Relaxed point defects in HgBe2CuGaTe5 (C2221)

Each is one defect in a periodic cell, named by the atoms that it adds and removes. Nearby atoms may have rearranged, and its site needn't be the most stable one. Unless it was free, the lattice is the bulk crystal's, which may come from another functional.

One interstitial H atom (Be16Cu8Ga8HHg8Te40, charge -1), relaxed in r2SCAN+rVV10:
81
Lattice="0 11.8423 0 0 5.9212 -11.8306 -15.0852 2.9606 5.9153" pbc="T T T"
Te -0.022 7.474 -10.372
Te -3.045 10.304 -10.351
Te -3.033 16.233 -10.355
Cu -1.538 8.872 -8.886
Be -4.377 11.821 -8.904
Cu -1.527 14.776 -8.918
Be -4.383 17.756 -8.916
Te -3.04 13.343 -7.457
Te -0.045 4.389 -7.448
Te -3.063 7.442 -7.44
Te -5.694 10.325 -7.445
Te -0.002 10.266 -7.413
Te -5.689 16.259 -7.446
Te -9.397 19.173 -7.386
Te -9.363 13.378 -7.306
Be -4.382 14.795 -5.953
Cu -13.597 17.806 -5.993
Ga -1.526 5.926 -5.937
Be -10.708 8.849 -5.936
Be -4.401 8.878 -5.928
Cu -13.577 11.849 -5.902
Hg -7.507 11.801 -5.929
Ga -1.521 11.823 -5.937
Be -10.723 14.824 -5.869
Hg -7.519 17.71 -5.906
Te -12.057 7.34 -4.489
Te -0.015 7.47 -4.451
Te -9.369 10.307 -4.485
Te -5.665 13.311 -4.463
Te -0.085 13.447 -4.499
Te -15.069 16.364 -4.482
Te -3.054 4.399 -4.43
Te -5.703 7.402 -4.434
Te -3.033 10.297 -4.422
Te -12.045 13.267 -4.449
Te -9.388 16.282 -4.414
Cu -1.578 2.951 -2.957
Be -10.71 5.918 -2.961
Be -4.385 5.915 -2.972
Ga -13.587 8.877 -2.998
Be -10.628 11.8 -2.986
Be -4.364 11.824 -2.984
Hg -7.61 14.621 -2.958
Ga -13.581 14.806 -2.962
Hg -7.58 8.844 -2.937
Cu -1.484 8.911 -2.938
Te -5.714 4.375 -1.558
Te -0.014 4.329 -1.5
Te -3.022 7.437 -1.528
Te -5.674 10.319 -1.524
Te -12.03 10.36 -1.49
Te -9.471 13.295 -1.48
Te -3.051 13.337 -1.497
Te -12.1 16.366 -1.466
Te -9.407 7.356 -1.448
Hg -7.573 11.847 -0.167
Cu -13.578 11.776 -0.056
Ga -1.465 11.79 -0.054
Be -4.416 2.943 -0.017
Hg -7.511 5.844 -0.047
Ga -1.5 5.908 -0.019
Cu -13.637 5.989 -0.037
Be -10.723 8.85 0.014
Be -4.378 8.862 -0.017
Be -11.354 15.338 0.691
Te -9.355 10.324 1.434
Te -5.73 13.286 1.44
H -12.274 4.16 1.527
Te -12.061 7.34 1.47
Te -5.692 7.375 1.455
Te -12.018 13.101 1.452
Te -9.351 4.537 1.592
Ga -13.345 14.987 2.696
Hg -7.569 2.875 2.946
Hg -7.548 8.842 2.924
Ga -13.595 8.869 2.947
Be -10.662 11.739 2.965
Be -10.65 5.992 3.059
Te -15.005 13.351 4.322
Te -12.01 4.511 4.515
Te -12.06 10.372 4.472

One interstitial H atom (Be16Cu8Ga8HHg8Te40, atomic moments summing to 0.6 μB), loosely relaxed in r2SCAN+rVV10:
81
Lattice="0 11.8423 0 0 5.9212 -11.8306 -15.0852 2.9606 5.9153" pbc="T T T"
Te 0 13.419 -10.388
Te -3.054 16.235 -10.355
Te -2.941 10.224 -10.251
Be -4.343 11.785 -8.873
Cu -1.554 14.776 -8.907
Be -4.444 17.737 -8.921
Cu -1.312 8.577 -8.682
H -0.377 7.64 -7.753
Te -0.024 4.341 -7.448
Te -3.175 7.39 -7.41
Te -5.723 10.358 -7.411
Te -9.418 13.286 -7.409
Te -3.057 13.357 -7.429
Te -5.736 16.246 -7.448
Te -9.389 19.199 -7.388
Ga -1.513 5.927 -5.975
Be -10.711 8.859 -5.953
Cu -13.545 11.866 -5.993
Be -10.72 14.795 -5.953
Cu -13.56 17.764 -5.96
Hg -7.497 5.912 -5.901
Be -4.46 8.884 -5.904
Hg -7.535 11.877 -5.903
Ga -1.523 11.865 -5.913
Be -4.409 14.811 -5.934
Te -15.058 10.375 -4.589
Te -12.045 7.348 -4.493
Te -0.008 7.492 -4.494
Te -9.408 10.363 -4.488
Te -12.063 13.286 -4.491
Te -9.388 16.271 -4.481
Te -3.047 4.405 -4.443
Te -5.727 7.418 -4.386
Te -3.058 10.316 -4.427
Te -5.708 13.348 -4.429
Cu -1.553 2.953 -2.99
Be -10.689 5.91 -3.007
Be -4.377 5.905 -2.969
Cu -1.56 8.832 -3
Ga -13.599 8.872 -2.998
Be -10.713 11.829 -3
Be -4.396 11.838 -2.984
Ga -13.582 14.835 -2.992
Hg -7.609 8.921 -2.924
Hg -7.569 14.824 -2.924
Te -0.007 10.228 -1.551
Te -5.662 4.415 -1.48
Te -0.019 4.357 -1.53
Te -9.399 7.365 -1.477
Te -3.032 7.402 -1.497
Te -5.695 10.347 -1.498
Te -12.07 10.404 -1.489
Te -15.067 13.304 -1.473
Te -9.404 13.29 -1.492
Te -3.054 13.351 -1.532
Te -12.041 16.336 -1.485
Ga -1.526 11.783 -0.091
Be -4.352 2.948 0.026
Cu -13.579 5.926 -0.043
Hg -7.501 5.921 -0.009
Ga -1.495 5.879 0.019
Be -10.734 8.87 -0.048
Be -4.388 8.859 -0.016
Hg -7.531 11.844 0
Cu -13.545 11.87 -0.018
Be -10.709 14.797 -0.043
Te -9.393 4.441 1.425
Te -12.066 7.363 1.418
Te -9.398 10.337 1.425
Te -12.019 13.283 1.435
Te -5.724 1.505 1.48
Te -5.66 7.378 1.494
Te -15.084 16.378 1.466
Be -10.708 5.902 2.905
Hg -7.585 8.824 2.919
Ga -13.604 8.892 2.913
Be -10.681 11.822 2.927
Ga -13.586 14.788 2.923
Hg -7.601 2.973 2.971
Te -12.044 4.467 4.421
Te -12.05 10.395 4.424

One interstitial H atom (Be36Cu18Ga18HHg18Te90, charge +1), relaxed in r2SCAN+rVV10:
181
Lattice="15.0852 8.8817 0 15.0852 -8.8817 0 0 0 -17.7458" pbc="T T T"
Te 15.186 -7.405 -16.376
Te 12.036 -4.466 -16.274
Te 18.151 -4.455 -16.275
Te 3.071 -1.555 -16.314
Te 20.784 -1.454 -16.289
Te 15.09 -1.37 -16.266
Te 18.127 1.446 -16.294
Te 5.705 1.501 -16.291
Te 24.472 1.497 -16.255
Te 15.088 4.521 -16.27
Te 20.791 4.453 -16.298
Te 9.396 -1.46 -16.249
Te 27.123 -1.529 -16.237
Te 12.044 1.447 -16.249
Te 9.392 4.46 -16.25
H 14.133 -7.333 -14.82
Cu 13.494 -5.886 -14.777
Be 19.5 -5.916 -14.785
Be 10.701 -2.953 -14.785
Hg 22.587 -2.963 -14.8
Ga 16.593 -2.934 -14.792
Hg 7.515 0.001 -14.777
Cu 13.55 0.011 -14.791
Be 19.478 0.009 -14.791
Be 25.768 -0.007 -14.808
Be 10.71 2.963 -14.796
Ga 16.59 2.957 -14.784
Hg 22.588 2.956 -14.78
Cu 13.556 5.907 -14.799
Be 19.498 5.901 -14.784
Ga 1.602 -0.077 -14.748
Te 15.096 -4.516 -13.315
Te 20.79 -4.454 -13.279
Te 9.383 -4.445 -13.333
Te 5.7 -1.498 -13.289
Te 24.471 -1.492 -13.336
Te 12.044 -1.437 -13.344
Te 18.127 -1.431 -13.281
Te 15.084 1.394 -13.312
Te 3.055 1.529 -13.276
Te 9.399 1.47 -13.335
Te 20.777 1.468 -13.285
Te 27.097 1.506 -13.311
Te 12.045 4.48 -13.341
Te 18.125 4.481 -13.285
Te 15.076 7.313 -13.324
Be 10.674 -5.879 -11.814
Cu 16.613 -5.922 -11.831
Hg 7.58 -2.952 -11.811
Be 19.464 -2.955 -11.83
Ga 13.572 -2.946 -11.832
Be 4.391 -0.005 -11.822
Be 10.693 0.003 -11.835
Cu 16.615 0.011 -11.83
Hg 22.661 0.008 -11.824
Ga 28.687 -0.005 -11.8
Hg 7.595 2.954 -11.821
Ga 13.584 2.96 -11.837
Be 19.462 2.966 -11.829
Be 10.695 5.923 -11.841
Cu 16.61 5.925 -11.836
Te 18.125 -4.478 -10.382
Te 3.039 -1.521 -10.384
Te 20.781 -1.46 -10.372
Te 15.085 -1.388 -10.36
Te 18.125 1.447 -10.379
Te 5.702 1.497 -10.371
Te 15.083 4.53 -10.358
Te 20.78 4.462 -10.373
Te 15.09 -7.303 -10.343
Te 12.049 -4.47 -10.325
Te 9.397 -1.461 -10.334
Te 27.131 -1.521 -10.33
Te 12.043 1.444 -10.337
Te 24.481 1.507 -10.336
Te 9.398 4.465 -10.336
Cu 13.553 -5.916 -8.87
Be 19.479 -5.918 -8.877
Be 10.708 -2.952 -8.872
Ga 16.587 -2.955 -8.877
Hg 22.595 -2.958 -8.873
Ga 1.51 -0.003 -8.87
Hg 7.514 -0.002 -8.865
Cu 13.551 0.002 -8.884
Be 19.475 0.007 -8.876
Be 25.796 0.007 -8.878
Be 10.71 2.965 -8.879
Ga 16.585 2.962 -8.875
Hg 22.59 2.969 -8.867
Cu 13.557 5.922 -8.875
Be 19.476 5.925 -8.873
Te 9.393 -4.453 -7.421
Te 15.083 -4.518 -7.398
Te 20.78 -4.454 -7.376
Te 5.693 -1.49 -7.373
Te 24.484 -1.492 -7.422
Te 12.045 -1.433 -7.424
Te 18.125 -1.438 -7.374
Te 15.083 1.391 -7.404
Te 3.042 1.525 -7.373
Te 9.392 1.475 -7.417
Te 20.78 1.469 -7.376
Te 27.129 1.522 -7.422
Te 12.046 4.481 -7.423
Te 18.123 4.483 -7.374
Te 15.084 7.317 -7.398
Be 10.693 -5.917 -5.922
Cu 16.614 -5.915 -5.926
Hg 7.585 -2.955 -5.924
Be 19.463 -2.956 -5.92
Ga 13.586 -2.947 -5.92
Be 4.377 0.009 -5.916
Be 10.693 0.007 -5.922
Cu 16.615 0.007 -5.922
Hg 22.667 0 -5.927
Ga 28.667 0.001 -5.921
Hg 7.579 2.966 -5.915
Ga 13.584 2.959 -5.923
Be 19.462 2.967 -5.921
Be 10.696 5.922 -5.922
Cu 16.61 5.923 -5.921
Te 18.123 -4.481 -4.469
Te 3.036 -1.518 -4.471
Te 20.78 -1.457 -4.463
Te 18.127 1.443 -4.471
Te 20.781 4.468 -4.467
Te 15.081 -7.302 -4.449
Te 12.041 -4.469 -4.422
Te 9.392 -1.458 -4.424
Te 27.132 -1.517 -4.416
Te 15.082 -1.378 -4.439
Te 12.043 1.447 -4.42
Te 5.682 1.509 -4.447
Te 24.475 1.501 -4.425
Te 9.394 4.46 -4.419
Te 15.084 4.529 -4.442
Cu 13.549 -5.916 -2.977
Be 10.705 -2.954 -2.966
Hg 22.592 -2.959 -2.977
Ga 16.597 -2.943 -2.98
Ga 1.492 0.006 -2.987
Hg 7.514 0.012 -2.969
Cu 13.549 0.01 -2.963
Be 19.476 0.006 -2.965
Be 25.781 -0.004 -2.977
Be 10.71 2.965 -2.965
Ga 16.584 2.956 -2.971
Hg 22.587 2.961 -2.973
Cu 13.552 5.917 -2.966
Be 19.475 5.927 -2.965
Be 19.464 -5.907 -2.945
Te 9.386 -4.452 -1.51
Te 15.065 -4.504 -1.505
Te 20.783 -4.448 -1.457
Te 5.698 -1.49 -1.466
Te 24.474 -1.495 -1.508
Te 12.042 -1.434 -1.508
Te 18.124 -1.433 -1.459
Te 15.083 1.395 -1.486
Te 9.396 1.471 -1.506
Te 20.777 1.473 -1.467
Te 27.117 1.533 -1.528
Te 12.045 4.481 -1.506
Te 18.124 4.48 -1.466
Te 15.096 7.305 -1.493
Te 3.012 1.51 -1.433
Ga 28.594 -0.064 -0.079
Be 10.674 -5.925 -0.016
Cu 16.657 -5.807 -0.041
Hg 7.582 -2.948 0.001
Ga 13.601 -2.924 -0.01
Be 19.474 -2.941 -0.01
Be 4.394 0.002 0.001
Be 10.693 0.008 -0.004
Cu 16.619 0.014 -0.008
Hg 22.66 0.002 -0.022
Hg 7.587 2.967 -0.013
Ga 13.583 2.958 -0.007
Be 19.459 2.964 -0.006
Be 10.684 5.915 -0.014
Cu 16.614 5.909 -0.007
